Relaxed structures from a DFT study of atomic H adsorbed on Rh(111) precovered with 4.0 C per nm²

They can include metastable forms and reference structures, such as a clean host or a free molecule. Learned potentials proposed many of the starting structures, and made any amorphous part.

A slab (C4HRh64), relaxed in rev-vdW-DF2 with the first 32 atoms held:
69
Lattice="10.7803 0 0 -5.3901 9.336 0 0 0 20" pbc="T T F"
Rh 0 1.556 6
Rh 2.695 1.556 6
Rh 5.39 1.556 6
Rh 8.085 1.556 6
Rh -1.347 3.89 6
Rh 1.347 3.89 6
Rh 4.043 3.89 6
Rh 6.738 3.89 6
Rh -2.695 6.224 6
Rh 0 6.224 6
Rh 2.695 6.224 6
Rh 5.39 6.224 6
Rh -4.043 8.558 6
Rh -1.348 8.558 6
Rh 1.348 8.558 6
Rh 4.043 8.558 6
Rh 1.347 0.778 8.2
Rh 4.043 0.778 8.2
Rh 6.738 0.778 8.2
Rh 9.433 0.778 8.2
Rh 0 3.112 8.2
Rh 2.695 3.112 8.2
Rh 5.39 3.112 8.2
Rh 8.085 3.112 8.2
Rh -1.347 5.446 8.2
Rh 1.347 5.446 8.2
Rh 4.043 5.446 8.2
Rh 6.738 5.446 8.2
Rh -2.695 7.78 8.2
Rh 0 7.78 8.2
Rh 2.695 7.78 8.2
Rh 5.39 7.78 8.2
Rh 5.383 0 10.351
Rh 8.086 0.001 10.369
Rh 1.348 2.336 10.37
Rh 4.028 2.33 10.38
Rh 6.74 2.33 10.368
Rh 9.427 2.341 10.355
Rh 0 4.663 10.378
Rh 2.688 4.67 10.351
Rh 5.393 4.668 10.368
Rh 8.074 4.665 10.392
Rh -1.348 7.001 10.379
Rh 1.33 6.995 10.381
Rh 4.046 6.995 10.369
Rh 6.737 7 10.355
Rh -2.692 9.329 10.369
Rh 5.377 9.332 10.38
Rh 2.662 1.542 12.534
Rh 6.69 3.869 12.533
Rh 4.011 8.543 12.534
Rh 0.048 1.529 12.616
Rh 8.041 1.531 12.603
Rh 5.381 1.622 12.619
Rh 1.321 3.862 12.605
Rh 4.087 3.866 12.619
Rh -0.011 6.221 12.553
Rh 5.346 6.203 12.604
Rh 2.69 6.29 12.613
Rh 1.395 8.534 12.609
Rh -4.052 8.624 12.617
Rh -1.388 8.553 12.605
Rh -1.356 3.922 12.655
Rh -2.68 6.216 12.657
C 5.385 0.003 13.603
C 9.42 2.292 13.623
C 2.686 4.676 13.606
H -1.317 5.476 13.645
C 6.687 7.026 13.628

A slab (C4HRh64), relaxed in rev-vdW-DF2 with the first 32 atoms held:
69
Lattice="10.7803 0 0 -5.3901 9.336 0 0 0 20" pbc="T T F"
Rh 0 1.556 6
Rh 2.695 1.556 6
Rh 5.39 1.556 6
Rh 8.085 1.556 6
Rh -1.347 3.89 6
Rh 1.347 3.89 6
Rh 4.043 3.89 6
Rh 6.738 3.89 6
Rh -2.695 6.224 6
Rh 0 6.224 6
Rh 2.695 6.224 6
Rh 5.39 6.224 6
Rh -4.043 8.558 6
Rh -1.348 8.558 6
Rh 1.348 8.558 6
Rh 4.043 8.558 6
Rh 1.347 0.778 8.2
Rh 4.043 0.778 8.2
Rh 6.738 0.778 8.2
Rh 9.433 0.778 8.2
Rh 0 3.112 8.2
Rh 2.695 3.112 8.2
Rh 5.39 3.112 8.2
Rh 8.085 3.112 8.2
Rh -1.347 5.446 8.2
Rh 1.347 5.446 8.2
Rh 4.043 5.446 8.2
Rh 6.738 5.446 8.2
Rh -2.695 7.78 8.2
Rh 0 7.78 8.2
Rh 2.695 7.78 8.2
Rh 5.39 7.78 8.2
Rh 8.074 0.007 10.35
Rh -0.004 0.013 10.379
Rh 2.699 0.009 10.363
Rh 5.377 0.016 10.388
Rh 1.361 2.326 10.384
Rh 4.041 2.329 10.357
Rh 6.742 2.335 10.376
Rh 9.431 2.328 10.371
Rh -0.006 4.671 10.368
Rh 2.69 4.666 10.368
Rh 5.398 4.667 10.373
Rh 8.081 4.667 10.351
Rh -4.038 7 10.369
Rh -1.352 6.996 10.369
Rh 1.347 7.012 10.371
Rh 4.037 7.008 10.362
Rh 0.008 1.593 12.536
Rh 5.339 6.254 12.543
Rh 5.427 1.561 12.602
Rh 8.097 1.587 12.61
Rh -1.282 3.851 12.612
Rh 1.313 3.892 12.56
Rh 6.696 3.883 12.609
Rh 4.039 4 12.595
Rh 0.019 6.247 12.561
Rh 2.699 6.219 12.563
Rh -2.699 6.267 12.597
Rh -4.128 8.51 12.601
Rh -1.312 8.496 12.61
Rh 1.298 8.53 12.63
Rh 4.073 8.525 12.607
Rh 2.67 1.57 12.73
C 4.147 2.459 13.632
C -2.68 4.667 13.585
H 1.369 5.439 13.562
C -2.732 9.188 13.633
C 2.694 9.335 13.624

A slab (C4HRh64), relaxed in rev-vdW-DF2 with the first 32 atoms held:
69
Lattice="10.7803 0 0 -5.3901 9.336 0 0 0 20" pbc="T T F"
Rh 0 1.556 6
Rh 2.695 1.556 6
Rh 5.39 1.556 6
Rh 8.085 1.556 6
Rh -1.347 3.89 6
Rh 1.347 3.89 6
Rh 4.043 3.89 6
Rh 6.738 3.89 6
Rh -2.695 6.224 6
Rh 0 6.224 6
Rh 2.695 6.224 6
Rh 5.39 6.224 6
Rh -4.043 8.558 6
Rh -1.348 8.558 6
Rh 1.348 8.558 6
Rh 4.043 8.558 6
Rh 1.347 0.778 8.2
Rh 4.043 0.778 8.2
Rh 6.738 0.778 8.2
Rh 9.433 0.778 8.2
Rh 0 3.112 8.2
Rh 2.695 3.112 8.2
Rh 5.39 3.112 8.2
Rh 8.085 3.112 8.2
Rh -1.347 5.446 8.2
Rh 1.347 5.446 8.2
Rh 4.043 5.446 8.2
Rh 6.738 5.446 8.2
Rh -2.695 7.78 8.2
Rh 0 7.78 8.2
Rh 2.695 7.78 8.2
Rh 5.39 7.78 8.2
Rh 0.001 0.001 10.368
Rh 2.7 0.003 10.368
Rh 4.038 2.339 10.351
Rh 6.734 2.347 10.38
Rh 9.428 2.34 10.351
Rh 1.344 2.355 10.384
Rh -2.689 4.667 10.368
Rh 0.001 4.672 10.376
Rh 2.7 4.674 10.377
Rh 5.389 4.665 10.368
Rh -4.047 7.017 10.379
Rh -1.35 7.006 10.351
Rh 1.343 7.014 10.391
Rh 4.036 7.006 10.351
Rh -0.003 9.331 10.372
Rh 2.704 9.334 10.372
Rh 1.343 3.92 12.527
Rh 6.734 3.921 12.534
Rh -4.047 8.596 12.534
Rh 0.044 1.53 12.616
Rh 2.633 1.532 12.618
Rh 5.433 1.533 12.615
Rh 8.023 1.534 12.618
Rh -1.353 3.93 12.603
Rh 4.041 3.929 12.605
Rh -2.761 6.194 12.607
Rh 5.436 6.19 12.607
Rh -1.36 8.608 12.606
Rh 1.344 8.611 12.557
Rh 4.048 8.608 12.604
Rh 0.016 6.199 12.67
Rh 2.661 6.2 12.67
C 4.031 2.335 13.608
C 9.428 2.337 13.606
C -1.419 7.03 13.622
H 1.332 7.033 13.602
C 4.094 7.031 13.623
